Relaxed structures: LaOI on WS2

In the stack, the two sheets are strained by up to about 3% to share a cell.

The stack (I12La12O12S24W12), relaxed in r2SCAN+rVV10:
72
Lattice="9.3878 0 0 -3.4333 11.0531 0 0 0 26.9053" pbc="T T F"
S 1.542 0.924 6.995
S 4.674 0.921 6.992
S 7.8 0.924 6.998
S -0.098 3.687 6.999
S 3.027 3.689 6.996
S 6.161 3.686 6.992
S -1.737 6.448 6.995
S 1.39 6.45 6.999
S 4.518 6.45 6.996
S -0.249 9.212 6.994
S 2.878 9.214 6.999
S 6.007 9.213 6.994
W 1.483 2.759 8.566
W 4.61 2.759 8.555
W 7.74 2.76 8.566
W -0.157 5.523 8.566
W 2.972 5.523 8.567
W 6.1 5.522 8.56
W -1.796 8.284 8.561
W 1.33 8.286 8.566
W 4.46 8.286 8.563
W -0.31 11.048 8.558
W 2.82 11.05 8.566
W 5.948 11.05 8.562
S 1.545 0.918 10.127
S 4.668 0.928 10.121
S 7.8 0.924 10.139
S -0.098 3.688 10.136
S 3.032 3.685 10.135
S 6.153 3.686 10.122
S -1.742 6.448 10.132
S 1.39 6.451 10.135
S 4.524 6.451 10.131
S -0.251 9.216 10.132
S 2.88 9.213 10.136
S 6.013 9.212 10.122
I 5.007 0.164 13.746
I 1.301 2.019 13.741
I 6.996 3.856 13.746
I 3.283 5.695 13.737
I -0.413 7.538 13.736
I 5.265 9.382 13.748
La 7.847 1.091 15.636
La 4.145 2.934 15.636
La 0.444 4.775 15.635
La 6.13 6.618 15.636
La 2.429 8.46 15.636
La -1.272 10.301 15.636
O 0.31 0.17 16.82
O 3.154 1.089 16.815
O 5.995 2.013 16.821
O -0.549 2.933 16.817
O 2.296 3.853 16.822
O 5.136 4.776 16.816
O -1.407 5.697 16.821
O 1.437 6.616 16.816
O 4.279 7.538 16.821
O -2.264 8.459 16.816
O 0.578 9.378 16.822
O 3.42 10.302 16.817
La 5.005 0.171 18.001
La 1.303 2.011 18.001
La 6.989 3.855 18.001
La 3.287 5.697 18.003
La -0.413 7.537 18.002
La 5.272 9.381 18.001
I 7.847 1.091 19.898
I 4.146 2.934 19.899
I 0.444 4.775 19.899
I 6.131 6.618 19.898
I 2.429 8.46 19.899
I -1.273 10.302 19.898
